Relaxed structures from a DFT study of Sb on Al's site at the I2 stacking fault on (0001) in AlN (P63mc)

They can include metastable forms and reference structures, such as a clean host or a free molecule. Learned potentials proposed many of the starting structures, and made any amorphous part.

A guest at one site (Al119N120Sb), relaxed in r2SCAN:
240
Lattice="9.3213 -5.3817 0 0 10.7633 0 -1.5536 -0.8969 24.9637" pbc="T T T"
N 4.652 2.693 1.849
N -0.009 5.384 1.849
N 4.649 -2.687 1.855
N 7.76 -2.688 1.856
N -0.008 0.002 1.859
N 3.097 0 1.855
N 6.203 0 1.852
N 1.547 2.693 1.858
N 7.76 2.691 1.858
N 3.099 5.388 1.852
N 6.205 5.383 1.856
N 1.546 8.077 1.855
Al 6.202 -3.583 2.441
Al 7.758 -0.891 2.443
Al -0.008 1.797 2.448
Al 3.103 1.793 2.444
Al 6.201 1.793 2.442
Al 1.545 4.492 2.442
Al 4.648 4.486 2.443
Al 7.758 4.486 2.447
Al -0.004 7.175 2.444
Al 1.545 -0.895 2.452
Al 4.65 -0.895 2.451
Al 3.097 7.18 2.451
N 6.195 -3.579 4.331
N 4.643 -0.892 4.347
N 7.754 -0.885 4.336
N -0.011 1.803 4.345
N 3.104 1.792 4.336
N 6.195 1.791 4.332
N 1.544 4.499 4.332
N 4.641 4.487 4.336
N 7.752 4.485 4.345
N -0.002 7.174 4.336
N 3.091 7.184 4.347
N 1.537 -0.89 4.351
Al 4.644 -2.684 4.939
Al 7.745 -2.678 4.917
Al -0.018 0.008 4.932
Al 3.091 0.006 4.946
Al 6.198 0.003 4.94
Al 1.559 2.706 4.908
Al 4.651 2.696 4.938
Al 7.755 2.674 4.908
Al -0.011 5.383 4.938
Al 3.094 5.39 4.94
Al 6.189 5.391 4.917
Al 1.539 8.079 4.945
N 4.639 -2.681 6.834
N 7.737 -2.673 6.802
N -0.041 0.021 6.84
N 6.189 -0.003 6.836
N 1.579 2.719 6.785
N 4.655 2.7 6.837
N 7.754 2.65 6.785
N -0.013 5.378 6.837
N 3.095 5.401 6.836
N 6.181 5.395 6.802
N 3.075 0.007 6.852
N 1.529 8.092 6.852
Al 0.006 1.86 7.335
Al 7.711 4.443 7.335
Al 6.197 -3.581 7.413
Al 1.507 -0.873 7.432
Al 4.635 -0.893 7.438
Al 7.747 -0.894 7.436
Al 3.099 1.809 7.428
Al 6.199 1.787 7.432
Al 1.549 4.497 7.432
Al 4.645 4.497 7.436
Al -0.02 7.171 7.428
Al 3.089 7.192 7.438
N 0.08 2.064 9.177
N 7.572 4.276 9.177
N 6.197 -3.581 9.31
N 4.615 -0.899 9.339
N 7.739 -0.886 9.337
N 6.171 1.745 9.333
N 3.108 1.81 9.331
N 1.572 4.542 9.333
N 4.635 4.5 9.337
N -0.016 7.163 9.331
N 3.084 7.212 9.339
N 1.472 -0.853 9.371
Al 4.65 -2.687 9.933
Al 7.756 -2.685 9.938
Al 6.182 -0.023 9.939
Al 7.725 2.597 9.928
Al 4.663 2.7 9.931
Al 1.612 2.771 9.928
Al -0.009 5.371 9.931
Al 3.109 5.417 9.939
Al 6.201 5.385 9.937
Al 3.092 0.031 9.955
Al 1.517 8.066 9.955
Sb -0.276 0.157 10.061
N 4.674 -2.701 11.845
N 6.224 -0.012 11.85
N 1.573 2.676 11.848
N 4.676 2.682 11.844
N 7.788 2.678 11.848
N 0.013 5.368 11.844
N 3.12 5.375 11.85
N 7.786 -2.682 11.86
N 3.138 -0.003 11.857
N 6.214 5.357 11.86
N 1.569 8.043 11.857
N 0.128 -0.077 12.17
Al 7.785 -4.497 12.455
Al 3.119 -1.804 12.46
Al 6.227 -1.803 12.464
Al 4.687 0.893 12.462
Al 7.78 0.874 12.461
Al 0.015 3.579 12.464
Al 3.131 3.584 12.461
Al 6.227 3.575 12.464
Al 1.568 6.253 12.462
Al 4.673 6.268 12.464
Al 1.639 0.902 12.551
Al 0.036 8.889 12.551
N 7.773 -4.491 14.384
N 3.114 -1.801 14.367
N 6.221 -1.804 14.371
N 1.598 0.911 14.44
N 4.68 0.892 14.372
N 7.781 0.877 14.369
N 0.017 3.575 14.372
N 3.129 3.582 14.369
N 6.231 3.576 14.372
N 1.565 6.26 14.372
N 4.67 6.274 14.371
N 0.008 8.92 14.44
Al 6.224 -3.596 14.981
Al 1.563 -0.905 14.99
Al 4.67 -0.904 14.977
Al 7.778 -0.915 14.975
Al 0.012 1.784 14.988
Al 3.144 1.8 15.008
Al 6.235 1.783 14.98
Al 1.571 4.468 14.98
Al 4.679 4.481 14.975
Al 7.78 4.475 14.988
Al 0.011 7.136 15.008
Al 3.115 7.167 14.977
N 6.221 -3.594 16.876
N 1.565 -0.906 16.883
N 4.669 -0.904 16.872
N 7.776 -0.908 16.872
N 0.008 1.787 16.882
N 3.13 1.793 16.894
N 6.228 1.785 16.875
N 1.566 4.473 16.875
N 4.672 4.479 16.871
N 7.775 4.477 16.882
N 0.01 7.152 16.894
N 3.115 7.167 16.872
Al 7.775 -4.492 17.468
Al 3.116 -1.802 17.469
Al 6.222 -1.802 17.466
Al 1.566 0.891 17.465
Al 4.676 0.888 17.474
Al 7.775 0.882 17.475
Al 0.009 3.579 17.469
Al 3.121 3.585 17.475
Al 6.224 3.58 17.469
Al 1.567 6.265 17.474
Al 4.669 6.272 17.466
Al 0.009 8.957 17.465
N 7.772 -4.49 19.363
N 3.114 -1.801 19.363
N 6.22 -1.8 19.361
N 1.56 0.892 19.361
N 4.669 0.89 19.366
N 7.771 0.889 19.367
N 0.006 3.583 19.363
N 3.114 3.585 19.367
N 6.218 3.581 19.363
N 1.562 6.271 19.366
N 4.666 6.273 19.361
N 0.005 8.962 19.361
Al 6.219 -3.594 19.954
Al 1.558 -0.902 19.951
Al 4.666 -0.904 19.956
Al 7.772 -0.904 19.957
Al 0.005 1.788 19.952
Al 3.113 1.788 19.953
Al 6.22 1.788 19.958
Al 1.559 4.479 19.957
Al 4.667 4.48 19.957
Al 7.773 4.479 19.953
Al 0.005 7.169 19.953
Al 3.113 7.17 19.956
N 6.215 -3.591 21.848
N 1.554 -0.9 21.846
N 4.662 -0.901 21.849
N 7.768 -0.901 21.85
N 0.001 1.79 21.847
N 3.108 1.791 21.848
N 1.554 4.481 21.85
N 7.768 4.481 21.847
N 0.001 7.172 21.847
N 3.109 7.172 21.849
N 6.215 1.791 21.85
N 4.663 4.482 21.85
Al 7.768 -4.488 22.439
Al 3.107 -1.797 22.438
Al 6.214 -1.798 22.44
Al 1.554 0.893 22.438
Al 4.661 0.894 22.44
Al 7.769 0.894 22.44
Al 0 3.584 22.44
Al 3.108 3.585 22.439
Al 6.215 3.585 22.441
Al 1.554 6.276 22.439
Al 4.661 6.276 22.442
Al 0 8.967 22.438
N 7.764 -4.486 24.335
N 3.102 -1.794 24.332
N 6.21 -1.795 24.333
N 1.549 0.895 24.332
N 4.658 0.896 24.333
N 7.765 0.897 24.334
N -0.003 3.586 24.334
N 3.104 3.588 24.332
N 6.211 3.587 24.336
N 1.549 6.279 24.332
N 4.657 6.278 24.336
N -0.005 8.969 24.333
Al 6.21 -3.588 24.926
Al 1.549 -0.898 24.925
Al 4.655 -0.898 24.923
Al 7.763 -0.897 24.922
Al -0.004 1.793 24.926
Al 3.103 1.794 24.921
Al 6.21 1.793 24.926
Al 1.55 4.486 24.923
Al 4.656 4.484 24.925
Al 7.764 4.484 24.927
Al -0.004 7.176 24.925
Al 3.101 7.176 24.925

A guest at one site (Al119N120Sb), relaxed in r2SCAN:
240
Lattice="9.3213 -5.3817 0 0 10.7633 0 -1.5536 -0.8969 24.9637" pbc="T T T"
N 4.668 -2.688 1.851
N 7.773 -2.688 1.86
N 0.008 0.003 1.861
N 3.115 0.002 1.858
N 6.221 0.006 1.854
N 1.561 2.694 1.858
N 4.671 2.695 1.857
N 7.774 2.696 1.858
N 0.008 5.384 1.851
N 3.118 5.382 1.854
N 6.223 5.382 1.858
N 1.56 8.073 1.86
Al 6.218 -3.588 2.446
Al 1.562 -0.895 2.449
Al 4.672 -0.896 2.445
Al 7.775 -0.889 2.444
Al 0.008 1.798 2.449
Al 3.118 1.799 2.443
Al 1.562 4.491 2.445
Al 0.003 7.176 2.446
Al 3.119 7.175 2.444
Al 6.223 1.798 2.453
Al 4.67 4.488 2.453
Al 7.776 4.488 2.454
N 6.216 -3.589 4.338
N 1.568 -0.896 4.347
N 4.68 -0.895 4.338
N 7.777 -0.883 4.334
N 0.01 1.804 4.347
N 3.125 1.803 4.333
N 6.229 1.803 4.35
N 1.566 4.497 4.338
N 4.677 4.49 4.35
N 0.001 7.175 4.338
N 3.126 7.174 4.334
N 7.783 4.492 4.354
Al 4.669 -2.685 4.94
Al 7.761 -2.675 4.91
Al 0.017 0.008 4.934
Al 3.131 0.01 4.919
Al 6.226 0.009 4.942
Al 1.575 2.704 4.919
Al 4.676 2.698 4.941
Al 7.782 2.698 4.947
Al 0.01 5.383 4.94
Al 3.122 5.385 4.942
Al 6.229 5.388 4.947
Al 1.565 8.056 4.91
N 4.665 -2.681 6.839
N 7.741 -2.662 6.786
N 0.04 0.021 6.842
N 3.139 0.014 6.805
N 6.226 0.02 6.838
N 1.583 2.709 6.804
N 4.681 2.701 6.836
N 0.012 5.378 6.839
N 3.132 5.379 6.838
N 1.567 8.032 6.787
N 7.791 2.711 6.854
N 6.245 5.389 6.854
Al 1.609 -0.938 7.338
Al -0.007 1.86 7.338
Al 6.222 -3.572 7.43
Al 4.675 -0.884 7.438
Al 7.771 -0.884 7.434
Al 3.123 1.801 7.416
Al 6.231 1.81 7.44
Al 1.573 4.488 7.438
Al 4.685 4.489 7.44
Al 7.813 4.509 7.434
Al 0.019 7.172 7.43
Al 3.121 7.17 7.434
N 1.748 -1.105 9.179
N -0.081 2.064 9.179
N 6.212 -3.572 9.333
N 4.685 -0.881 9.339
N 7.748 -0.839 9.335
N 3.123 1.801 9.312
N 6.236 1.831 9.341
N 1.581 4.496 9.339
N 4.705 4.483 9.341
N 3.149 7.127 9.335
N 0.015 7.163 9.333
N 7.848 4.529 9.373
Al 4.657 -2.681 9.933
Al 7.709 -2.61 9.93
Al 3.119 0.004 9.94
Al 6.212 0.036 9.941
Al 1.564 2.697 9.94
Al 4.671 2.695 9.935
Al 0.008 5.372 9.933
Al 3.139 5.359 9.941
Al 1.595 7.979 9.93
Al 7.804 2.685 9.957
Al 6.228 5.413 9.957
Sb 0.275 0.157 10.063
N 4.644 -2.699 11.846
N 7.748 -2.705 11.85
N 4.647 2.681 11.847
N -0.014 5.369 11.846
N 1.532 8.06 11.85
N 3.107 -0.024 11.862
N 6.2 -0.006 11.852
N 1.534 2.7 11.862
N 7.751 2.662 11.859
N 3.096 5.37 11.852
N 6.182 5.379 11.859
N -0.129 -0.076 12.172
Al 3.093 -1.806 12.466
Al 6.19 -1.797 12.463
Al 1.536 0.885 12.457
Al 4.648 0.887 12.467
Al 7.753 0.872 12.464
Al -0.016 3.579 12.466
Al 3.094 3.579 12.467
Al 6.201 3.579 12.462
Al 1.54 6.256 12.463
Al 4.633 6.275 12.464
Al 7.682 -4.479 12.553
Al -0.037 8.89 12.553
N 7.722 -4.47 14.442
N 3.089 -1.805 14.374
N 6.191 -1.799 14.371
N 1.547 0.891 14.386
N 4.65 0.893 14.373
N 7.755 0.879 14.374
N -0.018 3.575 14.374
N 3.1 3.578 14.373
N 6.206 3.582 14.369
N 1.539 6.259 14.371
N 4.64 6.275 14.374
N -0.009 8.92 14.442
Al 6.176 -3.581 15.01
Al 1.54 -0.906 14.99
Al 4.641 -0.9 14.977
Al 7.75 -0.913 14.982
Al -0.013 1.784 14.99
Al 3.096 1.786 14.983
Al 6.205 1.786 14.979
Al 1.542 4.467 14.977
Al 4.651 4.478 14.979
Al 7.758 4.477 14.992
Al -0.012 7.137 15.01
Al 3.086 7.165 14.982
N 6.19 -3.588 16.896
N 1.545 -0.904 16.884
N 4.648 -0.902 16.874
N 7.754 -0.908 16.877
N -0.009 1.788 16.884
N 3.1 1.788 16.878
N 6.206 1.786 16.874
N 1.544 4.474 16.874
N 4.652 4.479 16.874
N 7.756 4.476 16.885
N -0.011 7.153 16.896
N 3.092 7.167 16.877
Al 7.754 -4.49 17.467
Al 3.097 -1.801 17.471
Al 6.199 -1.797 17.477
Al 1.545 0.891 17.47
Al 4.651 0.891 17.468
Al 7.754 0.884 17.476
Al -0.01 3.58 17.471
Al 3.099 3.58 17.468
Al 6.204 3.58 17.471
Al 1.545 6.264 17.477
Al 4.644 6.27 17.476
Al -0.01 8.958 17.467
N 7.76 -4.489 19.363
N 3.102 -1.8 19.365
N 6.207 -1.797 19.369
N 1.548 0.892 19.365
N 4.655 0.892 19.363
N 7.759 0.89 19.368
N -0.007 3.584 19.365
N 3.101 3.583 19.363
N 6.206 3.582 19.365
N 1.549 6.271 19.369
N 4.652 6.272 19.368
N -0.006 8.963 19.363
Al 6.208 -3.593 19.955
Al 1.547 -0.902 19.955
Al 4.654 -0.901 19.958
Al 7.762 -0.902 19.96
Al -0.006 1.788 19.955
Al 3.101 1.789 19.955
Al 6.207 1.789 19.958
Al 1.548 4.478 19.958
Al 4.654 4.479 19.958
Al 7.762 4.48 19.953
Al -0.006 7.17 19.955
Al 3.101 7.17 19.96
N 6.212 -3.591 21.85
N 1.551 -0.9 21.85
N -0.002 1.791 21.85
N 3.105 1.791 21.849
N 7.766 4.482 21.849
N -0.002 7.173 21.85
N 4.658 -0.899 21.851
N 7.766 -0.9 21.853
N 6.212 1.792 21.851
N 1.552 4.481 21.851
N 4.659 4.481 21.851
N 3.105 7.173 21.853
Al 7.766 -4.488 22.441
Al 3.105 -1.796 22.442
Al 6.212 -1.797 22.442
Al 1.552 0.894 22.441
Al 4.659 0.895 22.442
Al 7.766 0.895 22.442
Al -0.001 3.584 22.442
Al 3.106 3.585 22.442
Al 6.214 3.586 22.442
Al 1.551 6.276 22.442
Al 4.66 6.276 22.442
Al -0.002 8.967 22.441
N 7.77 -4.485 24.337
N 3.11 -1.793 24.335
N 6.216 -1.795 24.335
N 1.557 0.897 24.336
N 4.664 0.898 24.334
N 7.77 0.898 24.336
N 0.003 3.587 24.335
N 3.111 3.587 24.334
N 6.218 3.588 24.336
N 1.555 6.278 24.335
N 4.664 6.278 24.336
N 0.002 8.969 24.337
Al 3.11 -3.587 24.923
Al 6.217 -3.588 24.928
Al -1.55 -0.897 24.929
Al 1.557 -0.897 24.927
Al 4.664 -0.895 24.925
Al 0.003 1.794 24.927
Al 3.112 1.795 24.927
Al 6.217 1.795 24.927
Al -1.55 4.485 24.923
Al 1.558 4.484 24.925
Al 4.665 4.484 24.927
Al 0.003 7.175 24.928

A guest at one site (Al119N120Sb), relaxed in r2SCAN:
240
Lattice="9.3213 -5.3817 0 0 10.7633 0 -1.5536 -0.8969 24.9637" pbc="T T T"
N 4.661 -2.7 1.849
N 4.661 2.682 1.849
N 7.77 -2.7 1.855
N 0 -0.009 1.859
N 3.108 -0.007 1.858
N 6.218 -0.01 1.852
N 1.551 2.682 1.855
N 7.767 2.682 1.856
N 0 5.369 1.855
N 3.103 5.371 1.852
N 6.213 5.374 1.858
N 1.555 8.064 1.856
Al 6.214 -3.592 2.444
Al 1.555 -0.906 2.447
Al 4.665 -0.908 2.442
Al 3.107 1.79 2.444
Al 6.211 1.782 2.443
Al 4.656 4.473 2.442
Al 7.767 4.475 2.447
Al 0 7.162 2.441
Al 3.11 7.164 2.443
Al 7.769 -0.908 2.451
Al 0 1.785 2.452
Al 1.553 4.474 2.451
N 6.214 -3.59 4.336
N 1.559 -0.911 4.345
N 4.67 -0.913 4.332
N 7.77 -0.915 4.347
N 3.107 1.792 4.336
N 6.208 1.775 4.336
N 1.551 4.466 4.347
N 4.651 4.469 4.332
N 7.763 4.47 4.345
N 0 7.154 4.331
N 3.113 7.157 4.336
N 0 1.776 4.351
Al 4.659 -2.702 4.938
Al 7.768 -2.708 4.945
Al 0 -0.02 4.932
Al 3.126 -0.003 4.908
Al 6.218 -0.016 4.94
Al 1.553 2.674 4.945
Al 4.663 2.68 4.938
Al 7.765 2.664 4.917
Al 0 5.364 4.939
Al 3.104 5.366 4.94
Al 6.196 5.379 4.908
Al 1.556 8.046 4.917
N 4.653 -2.701 6.837
N 0 -0.046 6.84
N 3.147 0.008 6.785
N 6.227 -0.021 6.836
N 4.668 2.681 6.837
N 7.765 2.655 6.802
N 0 5.357 6.834
N 3.094 5.361 6.836
N 6.174 5.389 6.784
N 1.556 8.037 6.802
N 7.775 -2.722 6.852
N 1.546 2.66 6.852
Al 1.616 -0.925 7.336
Al 7.705 4.456 7.335
Al 6.203 -3.603 7.428
Al 4.672 -0.907 7.432
Al 7.775 -0.921 7.438
Al 0 1.742 7.432
Al 3.119 1.779 7.428
Al 6.22 1.774 7.436
Al 1.546 4.461 7.438
Al 4.65 4.474 7.432
Al 0 7.157 7.413
Al 3.102 7.156 7.436
N 1.829 -0.963 9.177
N 7.492 4.419 9.177
N 6.198 -3.595 9.331
N 4.722 -0.91 9.333
N 7.79 -0.936 9.339
N 3.123 1.786 9.331
N 6.217 1.763 9.337
N 1.531 4.446 9.339
N 4.599 4.472 9.333
N 3.104 7.145 9.337
N 0 7.157 9.31
N 0 1.701 9.371
Al 4.649 -2.694 9.93
Al 3.208 0.01 9.928
Al 6.248 -0.017 9.939
Al 4.672 2.688 9.93
Al 7.766 2.678 9.938
Al 0 5.37 9.933
Al 3.073 5.365 9.939
Al 6.114 5.391 9.928
Al 1.555 8.059 9.937
Al 7.746 -2.72 9.955
Al 1.575 2.662 9.955
Sb 0 -0.318 10.062
N 4.658 -2.673 11.844
N 3.106 0.024 11.847
N 6.218 0.014 11.85
N 4.664 2.708 11.844
N 0 5.398 11.845
N 3.104 5.396 11.85
N 6.215 5.405 11.847
N 7.752 -2.663 11.857
N 1.569 2.719 11.857
N 7.749 2.702 11.86
N 1.572 8.084 11.86
N 0 0.149 12.17
Al 3.109 -1.777 12.464
Al 6.202 -1.769 12.462
Al 4.672 0.919 12.461
Al 7.767 0.912 12.464
Al 0 3.603 12.46
Al 3.12 3.612 12.462
Al 6.212 3.605 12.464
Al 1.554 6.294 12.464
Al 4.65 6.3 12.461
Al 0 8.99 12.455
Al 7.718 -4.414 12.551
Al 1.603 0.968 12.551
N 7.731 -4.453 14.44
N 3.107 -1.774 14.372
N 6.206 -1.775 14.372
N 1.59 0.928 14.44
N 4.669 0.918 14.369
N 7.771 0.907 14.371
N 0 3.597 14.367
N 3.115 3.607 14.372
N 6.215 3.608 14.372
N 1.55 6.289 14.371
N 4.652 6.3 14.369
N 0 8.977 14.384
Al 6.188 -3.559 15.008
Al 1.553 -0.882 14.988
Al 4.657 -0.874 14.98
Al 7.767 -0.886 14.977
Al 0 1.805 14.989
Al 3.133 1.822 15.008
Al 6.222 1.811 14.975
Al 1.555 4.495 14.977
Al 4.664 4.508 14.98
Al 7.768 4.5 14.988
Al 0 7.188 14.981
Al 3.099 7.193 14.975
N 6.201 -3.568 16.894
N 1.554 -0.887 16.882
N 4.659 -0.88 16.875
N 7.767 -0.887 16.872
N 0 1.808 16.883
N 3.12 1.814 16.894
N 6.217 1.807 16.871
N 1.554 4.495 16.872
N 4.662 4.501 16.875
N 7.767 4.494 16.882
N 0 7.184 16.876
N 3.104 7.188 16.871
Al 7.764 -4.472 17.465
Al 3.107 -1.782 17.469
Al 6.212 -1.776 17.474
Al 1.557 0.91 17.465
Al 4.667 0.91 17.475
Al 7.769 0.907 17.466
Al 0 3.599 17.469
Al 3.11 3.605 17.474
Al 6.214 3.599 17.469
Al 1.552 6.289 17.466
Al 4.654 6.292 17.475
Al 0 8.978 17.468
N 7.766 -4.477 19.361
N 3.109 -1.787 19.363
N 6.214 -1.784 19.366
N 1.555 0.904 19.361
N 4.664 0.904 19.367
N 7.768 0.904 19.361
N 0 3.597 19.363
N 3.107 3.598 19.366
N 6.213 3.594 19.363
N 1.554 6.286 19.361
N 4.658 6.285 19.367
N 0 8.976 19.363
Al 6.214 -3.581 19.953
Al 1.554 -0.89 19.952
Al 4.66 -0.89 19.957
Al 7.768 -0.889 19.956
Al 0 1.8 19.951
Al 3.107 1.801 19.953
Al 6.216 1.801 19.957
Al 1.553 4.492 19.956
Al 4.661 4.492 19.958
Al 7.768 4.492 19.952
Al 0 7.182 19.953
Al 3.105 7.182 19.957
N 6.214 -3.586 21.847
N 1.553 -0.895 21.847
N 4.66 -0.895 21.85
N 7.768 -0.894 21.849
N 0 1.796 21.846
N 3.107 1.796 21.848
N 1.553 4.487 21.849
N 7.768 4.486 21.847
N 0 7.177 21.848
N 3.106 7.178 21.85
N 6.215 1.796 21.85
N 4.662 4.487 21.85
Al 7.768 -4.484 22.438
Al 3.106 -1.792 22.44
Al 6.215 -1.793 22.439
Al 1.553 0.898 22.438
Al 4.661 0.899 22.439
Al 7.768 0.898 22.442
Al 0 3.588 22.438
Al 3.107 3.589 22.439
Al 6.215 3.59 22.441
Al 1.553 6.28 22.44
Al 4.661 6.28 22.44
Al 0 8.971 22.439
N 7.768 -4.489 24.333
N 3.107 -1.797 24.333
N 6.215 -1.798 24.332
N 1.553 0.893 24.332
N 4.661 0.893 24.332
N 7.768 0.893 24.336
N -0.001 3.583 24.332
N 3.107 3.585 24.333
N 6.215 3.585 24.336
N 1.553 6.275 24.333
N 4.662 6.275 24.334
N 0 8.966 24.334
Al 6.216 -3.592 24.925
Al 1.554 -0.9 24.926
Al 4.662 -0.902 24.923
Al 7.768 -0.903 24.925
Al -0.001 1.79 24.925
Al 3.107 1.79 24.921
Al 6.214 1.79 24.925
Al 1.552 4.48 24.923
Al 4.66 4.481 24.926
Al 7.768 4.481 24.927
Al 0.001 7.172 24.925
Al 3.107 7.171 24.922

A guest at one site (Al119N120Sb), relaxed in r2SCAN:
240
Lattice="9.3213 -5.3817 0 0 10.7633 0 -1.5536 -0.8969 24.9637" pbc="T T T"
N 4.661 -2.689 1.88
N 7.769 -2.689 1.879
N 0.001 0.002 1.88
N 3.107 0.003 1.868
N 6.216 0.003 1.868
N 1.556 2.691 1.868
N 4.661 2.692 1.861
N 7.767 2.691 1.867
N 0 5.383 1.88
N 3.11 5.383 1.868
N 6.213 5.383 1.867
N 1.554 8.074 1.879
Al 6.215 -3.589 2.459
Al 1.556 -0.894 2.46
Al 4.662 -0.893 2.455
Al 7.767 -0.894 2.46
Al 0.003 1.796 2.46
Al 3.11 1.796 2.454
Al 6.213 1.796 2.453
Al 1.557 4.485 2.455
Al 4.661 4.484 2.453
Al 7.766 4.485 2.454
Al -0.002 7.178 2.459
Al 3.108 7.175 2.46
N 6.215 -3.588 4.353
N 1.555 -0.895 4.355
N 4.662 -0.895 4.352
N 7.768 -0.895 4.355
N 0.001 1.796 4.355
N 3.109 1.796 4.352
N 6.214 1.795 4.351
N 1.555 4.486 4.352
N 4.661 4.486 4.351
N 7.767 4.485 4.352
N 0 7.178 4.353
N 3.107 7.177 4.355
Al 4.662 -2.69 4.937
Al 7.767 -2.69 4.938
Al -0.001 0.001 4.937
Al 3.108 0.002 4.937
Al 6.215 0.002 4.938
Al 1.555 2.693 4.937
Al 4.662 2.693 4.937
Al 7.768 2.692 4.938
Al 0.001 5.384 4.937
Al 3.108 5.383 4.938
Al 6.214 5.383 4.938
Al 1.553 8.073 4.938
N 4.663 -2.69 6.833
N 7.767 -2.691 6.834
N -0.003 -0.001 6.835
N 3.108 0 6.834
N 6.218 0 6.835
N 1.553 2.693 6.834
N 4.663 2.693 6.833
N 7.769 2.691 6.833
N 0.001 5.385 6.833
N 3.108 5.386 6.835
N 6.214 5.385 6.833
N 1.552 8.073 6.834
Al 6.215 -3.586 7.426
Al 1.552 -0.897 7.416
Al 4.664 -0.897 7.417
Al 7.774 -0.898 7.419
Al -0.002 1.794 7.416
Al 3.108 1.796 7.413
Al 6.217 1.794 7.417
Al 1.554 4.489 7.417
Al 4.662 4.489 7.417
Al 7.763 4.483 7.419
Al 0 7.177 7.426
Al 3.108 7.183 7.419
N 6.215 -3.586 9.327
N 1.549 -0.896 9.312
N 4.667 -0.896 9.313
N 7.781 -0.903 9.314
N -0.002 1.791 9.312
N 3.108 1.795 9.308
N 6.218 1.791 9.313
N 1.557 4.491 9.313
N 4.659 4.491 9.313
N 7.755 4.479 9.315
N 0 7.177 9.327
N 3.108 7.192 9.314
Al 4.663 -2.684 9.915
Al 7.772 -2.693 9.914
Al -0.014 -0.007 9.888
Al 3.108 -0.003 9.883
Al 6.23 -0.007 9.889
Al 1.55 2.695 9.883
Al 4.665 2.694 9.884
Al 7.765 2.689 9.915
Al 0.006 5.382 9.915
Al 3.108 5.4 9.889
Al 6.21 5.382 9.915
Al 1.553 8.079 9.914
N 4.663 -2.679 11.829
N 7.776 -2.696 11.829
N -0.026 -0.014 11.79
N 3.108 0 11.793
N 6.242 -0.014 11.79
N 1.553 2.693 11.793
N 4.662 2.693 11.793
N 7.761 2.685 11.829
N 0.01 5.38 11.829
N 3.108 5.414 11.79
N 6.205 5.38 11.829
N 1.552 8.084 11.829
Al 1.53 0.884 12.334
Al 4.686 0.884 12.334
Al 3.108 3.618 12.335
Al 7.761 -4.491 12.431
Al 3.108 -1.784 12.432
Al 6.225 -1.795 12.431
Al 7.775 0.891 12.431
Al 0.008 3.585 12.432
Al 6.208 3.585 12.432
Al 1.557 6.29 12.431
Al 4.658 6.29 12.431
Al -0.01 8.969 12.431
N 1.44 0.833 14.213
N 4.776 0.832 14.213
N 3.108 3.721 14.213
N 7.751 -4.496 14.346
N 6.234 -1.801 14.346
N 7.785 0.886 14.346
N 1.556 6.301 14.346
N 4.659 6.301 14.346
N -0.019 8.962 14.346
N 3.108 -1.776 14.351
N 0.015 3.581 14.351
N 6.2 3.581 14.351
Al 6.215 -3.586 14.963
Al 1.529 -0.926 14.963
Al 4.686 -0.926 14.963
Al 7.78 -0.902 14.969
Al -0.038 1.789 14.963
Sb 3.108 1.795 15.037
Al 6.253 1.789 14.963
Al 1.541 4.523 14.963
Al 4.675 4.523 14.963
Al 7.757 4.479 14.969
Al 0.001 7.177 14.963
Al 3.108 7.191 14.969
N 6.215 -3.586 16.855
N 1.55 -0.875 16.86
N 4.665 -0.875 16.86
N 7.78 -0.902 16.864
N 0.016 1.781 16.86
N 6.199 1.781 16.86
N 1.574 4.48 16.86
N 4.641 4.48 16.86
N 7.757 4.48 16.864
N 0.001 7.177 16.855
N 3.108 7.19 16.864
Al 7.765 -4.487 17.472
Al 3.108 -1.774 17.476
Al 6.22 -1.794 17.472
Al 7.772 0.895 17.472
Al 0.016 3.58 17.476
Al 6.199 3.58 17.476
Al 1.556 6.285 17.472
Al 4.66 6.285 17.472
Al -0.004 8.97 17.472
Al 1.518 0.877 17.621
Al 4.698 0.877 17.621
Al 3.108 3.632 17.621
N 3.108 1.795 17.681
N 7.751 -4.485 19.363
N 3.108 -1.786 19.372
N 6.225 -1.807 19.363
N 7.786 0.896 19.363
N 0.006 3.586 19.372
N 6.21 3.586 19.372
N 1.547 6.296 19.363
N 4.668 6.296 19.363
N -0.01 8.957 19.363
N 1.445 0.836 19.492
N 4.77 0.836 19.492
N 3.108 3.715 19.492
Al 3.108 1.795 19.766
Al 6.215 -3.586 19.971
Al 1.536 -0.927 20.014
Al 4.679 -0.927 20.014
Al 7.768 -0.895 19.966
Al -0.036 1.796 20.014
Al 6.251 1.796 20.014
Al 1.535 4.518 20.014
Al 4.68 4.518 20.014
Al 7.769 4.486 19.966
Al 0.001 7.177 19.971
Al 3.108 7.177 19.966
N 3.108 1.795 21.798
N 6.215 -3.586 21.866
N 1.554 -0.921 21.895
N 4.661 -0.921 21.895
N 7.762 -0.892 21.863
N -0.021 1.808 21.895
N 6.237 1.808 21.895
N 1.532 4.499 21.895
N 4.683 4.499 21.895
N 7.774 4.49 21.863
N 0.001 7.177 21.866
N 3.108 7.17 21.863
Al 1.568 0.906 22.414
Al 4.647 0.906 22.414
Al 3.108 3.573 22.414
Al 7.763 -4.485 22.471
Al 3.108 -1.804 22.476
Al 6.219 -1.796 22.471
Al 7.774 0.897 22.471
Al -0.01 3.595 22.476
Al 6.225 3.595 22.476
Al 1.553 6.286 22.471
Al 4.663 6.286 22.471
Al -0.004 8.967 22.471
N 1.555 0.899 24.331
N 4.66 0.899 24.331
N 3.108 3.588 24.331
N 7.764 -4.487 24.362
N 3.108 -1.797 24.364
N 6.22 -1.795 24.362
N 7.773 0.895 24.362
N -0.003 3.592 24.364
N 6.219 3.592 24.364
N 1.555 6.286 24.362
N 4.66 6.286 24.362
N -0.005 8.969 24.362
Al 1.554 -0.89 24.932
Al 4.662 -0.89 24.932
Al 0.005 1.792 24.932
Al 3.108 1.795 24.921
Al 6.21 1.792 24.932
Al 1.559 4.484 24.932
Al 4.656 4.484 24.932
Al 7.768 -6.278 24.953
Al 3.108 -3.585 24.953
Al 6.215 -3.586 24.951
Al -1.552 4.486 24.953
Al 0.001 7.177 24.951
